Relaxed surfaces of LaSr3Pt2Ba4 (C2)

Miller indices refer to the conventional cell with roughly a = 8.5 Å, b = 15.7 Å, c = 7.3 Å, beta = 92.4°. A slab's termination, or an adsorbate's site, needn't be the most stable one. Unless it was free, the lattice is the bulk crystal's, which may come from another functional.

A (010) slab (8 Ba, 2 La, 4 Pt and 6 Sr atoms), relaxed in r2SCAN with the first 8 atoms held:
20
Lattice="7.2671 0 0 -0.4782 8.5771 0 0 0 28.7838" pbc="T T F"
La 0 0 11.621
Sr -0.239 4.289 11.651
Ba 3.314 2.103 13.113
Ba 3.475 6.474 13.113
Ba 6.978 2.138 15.671
Ba -0.189 6.439 15.671
Sr 3.634 0 17.171
Sr 3.394 4.289 17.166
Ba 0.029 2.14 7.989
Ba 6.76 6.437 7.989
Sr 3.634 0 9.425
Sr 3.394 4.289 9.432
Pt 1.616 2.048 10.536
Pt 5.173 6.529 10.536
Pt 5.415 2.229 18.329
Pt 1.374 6.348 18.329
La -0.239 4.289 19.305
Sr 0 0 19.426
Ba 3.747 2.185 20.854
Ba 3.042 6.392 20.854

A (13-1) slab (12 Ba, 3 La, 6 Pt and 9 Sr atoms), relaxed in r2SCAN with the first 10 atoms held:
30
Lattice="10.9387 0 0 -1.2959 11.5519 0 0 0 29.0648" pbc="T T F"
Ba 2.792 3.448 13.476
Sr 7.724 9.038 13.464
Ba 3.706 11.172 13.498
Sr 9.98 5.415 13.715
Pt 1.914 6.181 14.568
Pt 7.106 6.192 14.558
La 4.51 6.909 15.358
Ba 10.738 1.148 15.567
Sr 6.765 3.304 15.627
Ba 0.804 8.869 15.591
Ba 0.211 10.609 8.32
Sr 4.345 1.651 9.933
Ba 9.296 7.372 9.94
Sr 5.551 9.762 9.853
Pt 8.686 10.255 10.574
Pt 2.473 10.399 10.636
Ba 9.148 1.635 11.025
Ba 6.163 5.328 11.841
Sr 2.347 7.519 11.759
La 0.077 10.835 11.998
Sr 1.259 4.887 17.314
Ba 8.255 6.98 17.259
Sr 3.482 1.412 17.577
Ba 5.636 10.664 17.8
Pt 6.35 2.087 18.352
Pt 0.652 2.047 18.458
La 8.918 2.654 19.012
Sr -0.981 10.743 19.285
Ba 5.283 4.757 19.426
Ba 1.536 2.869 21.186

A (130) slab (12 Ba, 3 La, 6 Pt and 9 Sr atoms), relaxed in r2SCAN with the first 20 atoms held:
30
Lattice="7.2671 0 0 -0.7174 15.0305 0 0 0 31.3304" pbc="T T F"
La 6.071 13.822 12.197
Pt 1.127 1.093 12.333
Ba 6.26 6.216 12.335
Ba 2.757 11.25 12.387
Sr 2.916 3.61 12.513
Sr 6.55 2.446 14.44
Ba 6.361 9.898 14.559
Ba 2.118 14.851 14.561
Pt 4.705 4.942 14.658
Sr 2.677 7.284 14.726
La 6.311 6.133 16.631
Ba 2.997 3.562 16.821
Pt 0.649 8.435 16.767
Ba 5.782 13.557 16.769
Sr 2.438 10.952 16.948
Sr 6.071 9.788 18.875
Ba 6.6 2.209 18.993
Ba 2.358 7.162 18.996
Pt 4.227 12.283 19.092
Sr 2.199 14.626 19.161
Ba 6.059 13.644 7.888
Sr 2.665 11.184 8.23
Ba 6.811 2.432 10.147
Sr 6.251 10.21 10.197
Pt 4.437 12.582 10.175
Sr 2.406 14.911 10.278
Pt 0.863 0.665 21.03
La 5.901 13.487 21.018
Ba 2.533 11.132 21.333
Ba 3.044 0.649 22.999
